Relaxed surfaces of MnNi4AlGa2 (R-3m)

Miller indices refer to the conventional cell with roughly a = 4.1 Å, c = 20.0 Å. A slab's termination, or an adsorbate's site, needn't be the most stable one. Unless it was free, the lattice is the bulk crystal's, which may come from another functional.

A (01-18) slab (6 Al, 12 Ga, 6 Mn and 24 Ni atoms, net moment 29 μB), relaxed in r2SCAN:
48
Lattice="4.062 0 0 0 11.5083 0 0 0 24.538" pbc="T T F"
Ga 0 8.716 7.032
Al 0 0.052 7.085
Ga 0 2.929 7.086
Mn 0 5.829 7.055
Ni 2.031 1.455 7.288
Ni 2.031 4.257 7.281
Ni 2.031 7.429 7.331
Ni 2.031 10.147 7.32
Ga 2.031 5.81 9.131
Ni 0 1.49 9.189
Mn 2.031 2.932 9.246
Ni 0 4.409 9.204
Ni 0 7.287 9.231
Ni 0 10.129 9.214
Ga 2.031 0.093 9.272
Al 2.031 8.726 9.266
Ga 0 2.948 11.212
Al 0 5.814 11.225
Ni 2.031 7.212 11.202
Ni 2.031 10.143 11.248
Mn 0 0.101 11.262
Ni 2.031 1.553 11.314
Ni 2.031 4.42 11.27
Ga 0 8.722 11.269
Ni 0 7.242 13.224
Ga 2.031 0.073 13.269
Ni 0 1.583 13.336
Al 2.031 2.981 13.313
Ni 0 4.375 13.268
Ga 2.031 5.848 13.326
Mn 2.031 8.695 13.276
Ni 0 10.161 13.29
Al 0 0.07 15.272
Ni 2.031 1.509 15.307
Ni 2.031 4.387 15.334
Mn 0 5.863 15.292
Ni 2.031 7.305 15.349
Ga 0 8.702 15.266
Ni 2.031 10.175 15.324
Ga 0 2.985 15.407
Ni 0 1.366 17.207
Ni 0 10.157 17.218
Ni 0 4.538 17.257
Ni 0 7.34 17.25
Ga 2.031 0.079 17.506
Mn 2.031 2.966 17.483
Ga 2.031 5.867 17.452
Al 2.031 8.743 17.453

A (11-20) slab (6 Al, 12 Ga, 6 Mn and 24 Ni atoms, net moment 28.9 μB), relaxed in r2SCAN:
48
Lattice="7.0355 0 0 2.3452 6.6666 0 0 0 24.4349" pbc="T T F"
Mn 0 0 6.986
Ga 2.31 1.647 7.024
Ga 7.071 5.019 7.024
Al 4.69 3.333 7.088
Ni 4.617 0.842 7.226
Ni 4.763 5.825 7.226
Ni 7.059 2.573 7.284
Ni 2.322 4.094 7.284
Ni 1.157 0.849 9.138
Ni 8.224 5.818 9.138
Mn 3.518 0 9.192
Ga 5.849 1.64 9.151
Ni 3.505 2.519 9.207
Al 1.173 3.333 9.217
Ni 5.876 4.147 9.207
Ga 3.532 5.027 9.151
Mn 0 0 11.194
Ni 4.696 0.879 11.2
Ga 2.335 1.62 11.195
Ni 7.028 2.534 11.208
Al 4.69 3.333 11.205
Ni 2.353 4.133 11.208
Ga 7.046 5.046 11.195
Ni 4.684 5.788 11.2
Mn 3.518 0 13.241
Ni 1.179 0.879 13.235
Ga 5.853 1.62 13.24
Ni 3.51 2.534 13.227
Al 1.173 3.333 13.23
Ni 5.87 4.133 13.227
Ga 3.528 5.046 13.24
Ni 8.202 5.788 13.235
Mn 0 0 15.243
Ni 7.023 2.519 15.228
Al 4.69 3.333 15.218
Ni 2.358 4.147 15.228
Ni 4.675 0.849 15.297
Ga 2.331 1.64 15.284
Ga 7.05 5.027 15.284
Ni 4.706 5.818 15.297
Ni 1.1 0.842 17.209
Ni 3.541 2.573 17.151
Ni 5.84 4.094 17.151
Ni 8.281 5.825 17.209
Al 1.173 3.333 17.347
Mn 3.518 0 17.448
Ga 5.827 1.647 17.411
Ga 3.553 5.019 17.411

A (01-15) slab (8 Al, 16 Ga, 8 Mn and 32 Ni atoms, net moment 38.3 μB), relaxed in r2SCAN:
64
Lattice="4.062 0 0 0 17.7559 0 0 0 24.8462" pbc="T T F"
Mn 0 17.692 7.166
Ni 0 7.311 7.697
Ga 0 14.924 7.739
Ni 2.031 16.246 7.681
Ga 2.031 6.038 7.782
Al 2.031 3.269 8.342
Ni 0 4.652 8.252
Ni 2.031 13.569 8.277
Al 0 12.171 8.386
Ni 0 1.975 8.857
Ga 0 9.399 8.929
Ni 2.031 10.863 8.899
Ga 2.031 0.537 8.988
Ni 2.031 8.077 9.315
Ni 0 16.902 9.493
Mn 0 6.583 9.826
Mn 2.031 15.448 9.871
Ni 2.031 5.126 10.12
Ni 0 14.026 10.116
Ga 0 3.817 10.488
Ga 2.031 12.661 10.498
Ni 2.031 2.342 10.745
Ni 0 11.165 10.767
Al 0 0.964 11.092
Al 2.031 9.8 11.063
Ni 0 8.483 11.471
Ni 2.031 17.368 11.452
Ga 2.031 7.044 11.668
Ga 0 15.888 11.749
Ni 0 5.71 12.143
Ni 2.031 14.527 12.159
Mn 2.031 4.255 12.433
Mn 0 13.086 12.413
Ni 0 2.814 12.687
Ni 2.031 11.632 12.704
Ga 2.031 1.453 13.097
Ga 0 10.297 13.178
Ni 2.031 8.858 13.375
Ni 0 17.729 13.394
Al 0 7.541 13.783
Al 2.031 16.378 13.754
Ni 2.031 6.176 14.079
Ni 0 14.999 14.101
Ga 0 4.68 14.348
Ga 2.031 13.524 14.359
Ni 2.031 3.316 14.73
Ni 0 12.215 14.726
Mn 0 1.894 14.975
Mn 2.031 10.758 15.02
Ni 2.031 0.439 15.353
Ni 0 9.264 15.531
Ni 0 6.478 15.947
Ga 2.031 7.942 15.917
Ga 0 16.805 15.859
Ni 2.031 15.366 15.989
Al 2.031 5.171 16.46
Al 0 14.072 16.504
Ni 0 3.772 16.569
Ni 2.031 12.689 16.594
Ga 2.031 2.417 17.107
Ni 2.031 10.031 17.149
Ga 0 11.304 17.065
Ni 0 1.095 17.165
Mn 2.031 17.405 17.68

A (0001) slab (4 Al, 8 Ga, 4 Mn and 16 Ni atoms, net moment 18.1 μB), relaxed in r2SCAN with the first 10 atoms held:
32
Lattice="4.062 0 0 0 7.0355 0 0 0 27.6132" pbc="T T F"
Ni 0 0 12.129
Ni 2.031 3.518 12.129
Ga 2.031 1.173 12.897
Ga 0 4.69 12.897
Ni 0 2.345 13.807
Ni 2.031 5.863 13.807
Al 0 0 14.598
Al 2.031 3.518 14.598
Ni 2.031 1.173 15.389
Ni 0 4.69 15.389
Ni 0 7.017 7.471
Al 2.031 1.216 7.869
Al 0 4.654 7.922
Ni 2.031 5.875 8.731
Ni 0 2.32 8.766
Ga 2.031 3.513 9.524
Ga 0 7.031 9.738
Ni 2.031 1.206 10.419
Ni 0 4.65 10.376
Mn 2.031 5.85 11.249
Mn 0 2.352 11.279
Ga 0 2.354 16.308
Ga 2.031 5.862 16.287
Ni 0 7.007 17.039
Ni 2.031 3.554 17.051
Mn 2.031 1.183 17.843
Mn 0 4.693 18.074
Ni 2.031 5.901 18.735
Ni 0 2.323 18.776
Ga 2.031 3.539 19.509
Ga 0 7.007 19.581
Ni 2.031 1.202 20.094
